Relaxed surfaces of ScZr4N4 (C2/m)

Miller indices refer to the conventional cell with roughly a = 10.7 Å, b = 3.2 Å, c = 7.9 Å, beta = 119.5°. A slab's termination, or an adsorbate's site, needn't be the most stable one. Unless it was free, the lattice is the bulk crystal's, which may come from another functional.

A (101) slab (20 N, 5 Sc and 20 Zr atoms), relaxed in r2SCAN:
45
Lattice="3.241 0 0 0 16.298 0 0 0 24.1472" pbc="T T F"
N 1.621 1.63 7.512
N 1.621 8.09 7.54
N 1.621 11.342 7.455
Zr 0 0.089 7.603
N 1.621 4.856 7.594
Sc 0 6.509 7.625
Zr 0 12.811 7.583
Zr 0 3.254 7.664
Zr 0 9.695 7.691
N 0 0 9.746
Sc 1.621 1.612 9.819
N 0 3.213 9.756
N 0 6.475 9.79
Zr 1.621 8.035 9.836
Zr 1.621 11.475 9.842
N 0 13.028 9.805
Zr 1.621 14.613 9.822
Zr 1.621 4.899 9.863
N 1.621 1.554 12.037
Zr 0 3.115 12.035
Zr 0 16.276 11.97
Zr 0 6.628 12.112
N 1.621 8.189 12.111
N 1.621 11.412 12.084
Sc 0 13.02 12.074
N 1.621 14.628 12.063
Zr 0 9.765 12.177
Zr 1.621 1.708 14.311
Zr 1.621 4.843 14.284
Sc 1.621 8.131 14.328
Zr 1.621 11.428 14.325
N 0 13.012 14.342
Zr 1.621 14.566 14.305
N 0 3.268 14.357
N 0 6.53 14.391
N 0 9.742 14.402
Zr 0 0.048 16.456
Sc 0 3.234 16.522
Zr 0 6.489 16.483
Zr 0 9.654 16.544
N 1.621 1.653 16.607
N 1.621 4.887 16.553
N 1.621 8.112 16.635
Zr 0 13.23 16.564
N 1.621 14.699 16.692

A (201) slab (16 N, 4 Sc and 16 Zr atoms), relaxed in r2SCAN:
36
Lattice="3.241 0 0 1.6205 11.6272 0 0 0 27.0966" pbc="T T F"
Zr 1.621 9.029 7.648
N 3.241 7.571 7.796
Zr 1.621 6.058 8.393
N 3.241 4.458 8.509
Sc 1.621 2.954 8.859
N 3.241 1.333 9.137
Zr 3.241 11.439 9.375
N 1.621 9.802 9.681
Zr 3.241 8.258 10.076
Zr 3.241 4.811 10.762
N 1.621 3.295 11.008
Zr 3.241 1.761 11.359
N 1.621 0.115 11.567
Sc 1.621 10.201 11.912
N 3.241 8.599 12.262
Zr 1.621 6.973 12.664
N 3.241 5.438 12.958
Zr 1.621 3.908 13.264
Zr 1.621 0.467 13.832
N 1.621 10.565 14.139
Zr 3.241 9.03 14.432
N 1.621 7.404 14.834
Sc 3.241 5.802 15.185
N 1.621 4.26 15.53
Zr 3.241 2.614 15.737
N 1.621 1.081 16.089
Zr 1.621 11.192 16.334
Zr 1.621 7.745 17.021
N 3.241 6.201 17.416
Zr 1.621 4.564 17.722
N 3.241 3.043 17.96
Sc 1.621 1.422 18.237
N 1.621 11.545 18.587
Zr 3.241 9.945 18.704
N 1.621 8.432 19.3
Zr 3.241 6.974 19.448

A (001) slab (8 N, 2 Sc and 8 Zr atoms), relaxed in r2SCAN:
18
Lattice="3.241 0 0 -1.6205 5.3935 0 0 0 27.1865" pbc="T T F"
Zr 0 4.901 7.61
N 0 0.896 8.127
Zr 1.62 2.318 8.792
N 0 3.926 9.462
Sc 1.62 5.377 10.224
N 1.62 1.468 10.823
Zr 0 2.981 11.49
N 1.62 4.4 12.209
Zr 1.62 0.445 12.851
Zr 1.621 3.557 14.336
N 0 4.995 14.978
Zr 0 1.02 15.696
N 1.621 2.533 16.363
Sc 0 4.018 16.962
N 0 0.076 17.724
Zr 1.621 1.684 18.395
N 0 3.105 19.059
Zr 1.621 4.494 19.577
